Relaxed structures from a DFT study of an adlayer of MeCp on Al/Sc-terminated Al3Sc(111)

They can include metastable forms and reference structures, such as a clean host or a free molecule. Learned potentials proposed many of the starting structures, and made any amorphous part.

A slab (Al48C30H35Sc16), relaxed in rev-vdW-DF2 with the first 32 atoms held:
129
Lattice="11.5808 0 0 -5.7904 10.0292 0 0 0 27.5" pbc="T T F"
Sc 0 0 6
Al 2.895 0 6
Sc 5.79 0 6
Al 8.686 0 6
Al -1.448 2.507 6
Al 1.448 2.507 6
Al 4.343 2.507 6
Al 7.238 2.507 6
Sc -2.895 5.015 6
Al 0 5.015 6
Sc 2.895 5.015 6
Al 5.79 5.015 6
Al -4.343 7.522 6
Al -1.448 7.522 6
Al 1.448 7.522 6
Al 4.343 7.522 6
Al 1.448 0.836 8.364
Al 4.343 0.836 8.364
Al 7.238 0.836 8.364
Al 10.133 0.836 8.364
Sc 0 3.343 8.364
Al 2.895 3.343 8.364
Sc 5.79 3.343 8.364
Al 8.686 3.343 8.364
Al -1.448 5.85 8.364
Al 1.448 5.85 8.364
Al 4.343 5.85 8.364
Al 7.238 5.85 8.364
Sc -2.895 8.358 8.364
Al 0 8.358 8.364
Sc 2.895 8.358 8.364
Al 5.79 8.358 8.364
Sc 2.916 1.637 10.676
Sc 8.713 1.698 10.726
Al -1.47 4.215 10.701
Al 4.326 4.169 10.713
Al 2.893 6.718 10.731
Al 1.408 9.209 10.736
Al 0.019 1.633 10.772
Al 5.801 1.652 10.795
Al 1.419 4.153 10.767
Al 7.232 4.165 10.77
Sc 5.771 6.635 10.816
Al -2.909 6.686 10.797
Sc 0.01 6.66 10.76
Al -4.399 9.157 10.757
Al -1.456 9.159 10.807
Al 4.319 9.177 10.805
Al 1.511 2.512 13.016
Al 4.332 2.618 12.998
Al -1.31 2.664 13
Al 1.486 7.666 13.048
Al -3.041 9.936 13.019
Al 2.748 10.025 13.031
Al 7.225 2.571 13.088
Sc 2.849 5.06 13.102
Al -1.504 7.473 13.111
Al 4.243 7.523 13.12
Al -4.326 7.541 13.185
Sc 8.68 5.008 13.277
Sc 11.428 0.063 13.439
Al 0.077 5.056 13.398
Sc 5.624 0.059 13.47
Al 5.695 4.892 13.601
H -1.804 4.538 15.102
H 2.556 5.768 15.14
C -0.829 1.645 15.204
C 1.599 5.192 15.232
H 2.834 0.129 15.329
C 3.921 0.205 15.288
C 9.764 0.606 15.255
H 8.687 0.783 15.261
C 4.655 1.436 15.281
H 4.211 2.432 15.318
H -1.029 2.71 15.337
H 0.267 6.99 15.54
H 5.556 7.179 15.485
C 0.403 1.062 15.648
C 5.979 1.15 15.736
H 6.577 4.744 15.681
C 8.866 4.656 15.726
C -0.982 9.211 15.742
C 4.609 9.453 15.72
C 5.502 4.967 15.804
H 1.301 1.624 15.872
C 0.53 5.985 15.856
H -2.738 6.883 15.906
H 4.092 8.526 15.924
H 6.735 1.904 15.961
H 2.456 3.236 15.968
C 5.117 6.352 16.034
H -1.277 8.194 15.99
C -5.617 9.751 16.024
C 1.679 3.99 16.07
H 1.96 8.435 16.139
C 0.27 9.8 16.057
H -4.181 8.127 16.237
C -2.987 5.923 16.348
H 8.688 2.582 16.611
C 8.53 3.654 16.705
C -4.666 8.917 16.822
C 1.39 9.121 16.783
C 4.841 4.222 16.855
C 0.015 5.287 16.926
H 5.022 3.179 17.104
C 0.721 4.042 17.062
C 4.241 6.41 17.099
H 2.087 9.857 17.206
H -3.882 9.548 17.266
H 3.759 7.295 17.517
C 4.098 5.088 17.64
H -0.818 5.596 17.557
C 8.037 5.692 17.602
H 6.377 8.407 17.634
H 0.988 8.512 17.608
C 8.008 4.281 17.835
H -0.529 2.537 17.969
C 0.438 3.041 18.137
H 1.22 2.272 18.203
H 7.665 6.447 18.295
C 3.379 4.769 18.908
H 2.35 5.162 18.893
H 7.628 2.514 19.009
H 0.366 3.538 19.118
C 7.492 3.606 19.067
H 3.33 3.685 19.085
H 6.418 3.803 19.221
H 3.888 5.229 19.772
H 8.016 3.958 19.971

A slab (Al48C30H35Sc16), relaxed in rev-vdW-DF2 with the first 32 atoms held:
129
Lattice="11.5808 0 0 -5.7904 10.0292 0 0 0 27.5" pbc="T T F"
Sc 0 0 6
Al 2.895 0 6
Sc 5.79 0 6
Al 8.686 0 6
Al -1.448 2.507 6
Al 1.448 2.507 6
Al 4.343 2.507 6
Al 7.238 2.507 6
Sc -2.895 5.015 6
Al 0 5.015 6
Sc 2.895 5.015 6
Al 5.79 5.015 6
Al -4.343 7.522 6
Al -1.448 7.522 6
Al 1.448 7.522 6
Al 4.343 7.522 6
Al 1.448 0.836 8.364
Al 4.343 0.836 8.364
Al 7.238 0.836 8.364
Al 10.133 0.836 8.364
Sc 0 3.343 8.364
Al 2.895 3.343 8.364
Sc 5.79 3.343 8.364
Al 8.686 3.343 8.364
Al -1.448 5.85 8.364
Al 1.448 5.85 8.364
Al 4.343 5.85 8.364
Al 7.238 5.85 8.364
Sc -2.895 8.358 8.364
Al 0 8.358 8.364
Sc 2.895 8.358 8.364
Al 5.79 8.358 8.364
Sc 2.911 1.661 10.724
Al 1.498 4.158 10.741
Al 7.281 4.191 10.746
Sc -0.029 6.652 10.683
Sc 5.758 6.714 10.734
Al -1.425 9.203 10.742
Al 4.37 9.232 10.714
Al -0.002 1.662 10.802
Al 5.803 1.679 10.769
Sc 8.672 1.651 10.765
Al -1.435 4.139 10.827
Al 4.372 4.185 10.784
Al -2.908 6.678 10.798
Al 2.858 6.657 10.769
Al -4.348 9.182 10.767
Al 1.447 9.187 10.849
Al 4.436 2.553 13.035
Al 0.156 4.923 13.022
Al 5.948 5.015 13.036
Al 1.384 7.518 13.043
Al -1.453 7.622 13.012
Al 4.186 7.667 12.955
Al -2.935 9.942 13.029
Al -1.391 2.437 13.125
Al 1.445 2.542 13.101
Al 7.209 2.65 13.084
Al -4.316 7.531 13.118
Al 8.615 0.011 13.411
Sc 5.768 0.071 13.408
Sc 3.044 5.036 13.443
Sc -5.763 9.989 13.413
Sc -2.686 5.079 13.491
C -0.884 5.168 15.194
C 4.728 5.439 15.229
H 5.796 5.672 15.234
C -1.543 6.447 15.224
C 7.6 0.187 15.308
H 6.529 0.53 15.335
H 3.625 1.515 15.319
H 0.198 5.041 15.257
H -1 7.392 15.277
H 4.648 9.214 15.272
C 3.706 6.426 15.383
H -2.271 8.944 15.391
H 3.841 7.498 15.459
H 0.368 1.332 15.553
H 4.721 3.252 15.643
C 4.159 4.173 15.563
C -1.8 4.2 15.709
C 5.659 9.188 15.711
H 8.385 2.241 15.752
C 2.532 5.754 15.816
C -2.851 6.235 15.755
C 0.627 0.345 15.947
C 4.354 0.915 15.861
H -1.532 3.17 15.926
H 1.493 8.07 15.894
C -1.509 9.515 15.913
C 8.395 1.198 16.036
C 2.814 4.375 15.964
H -3.576 7.017 15.984
H 1.931 2.421 16.126
C 8.584 4.866 16.089
H 1.61 6.227 16.141
C 2.003 8.999 16.113
H 6.833 3.59 16.308
C 1.938 3.381 16.647
C 6.06 8.228 16.69
H 0.904 3.736 16.751
H 5.623 7.244 16.84
C 7.447 4.297 16.882
C 1.497 0.085 17.026
C 5.049 1.338 17.035
C 9.007 0.632 17.128
C -0.845 9.094 17.086
C 2.859 9.26 17.148
H 5.257 2.361 17.346
H 6.796 5.1 17.252
H -0.747 8.067 17.438
H 2.226 0.765 17.46
C -4.528 8.799 17.497
H 2.325 3.187 17.662
C 5.407 0.207 17.784
H 7.832 3.74 17.75
H 3.22 8.54 17.885
H 10.015 2.354 17.973
C 9.844 1.287 18.179
H 10.826 0.797 18.266
H -2.987 7.495 18.297
C -3.824 8.13 18.637
H 1.333 9.811 19.018
C 6.11 0.209 19.102
H 9.353 1.214 19.164
H 7.068 7.485 19.206
H -3.398 8.871 19.328
H 6.209 1.231 19.498
H -0.224 9.637 19.847
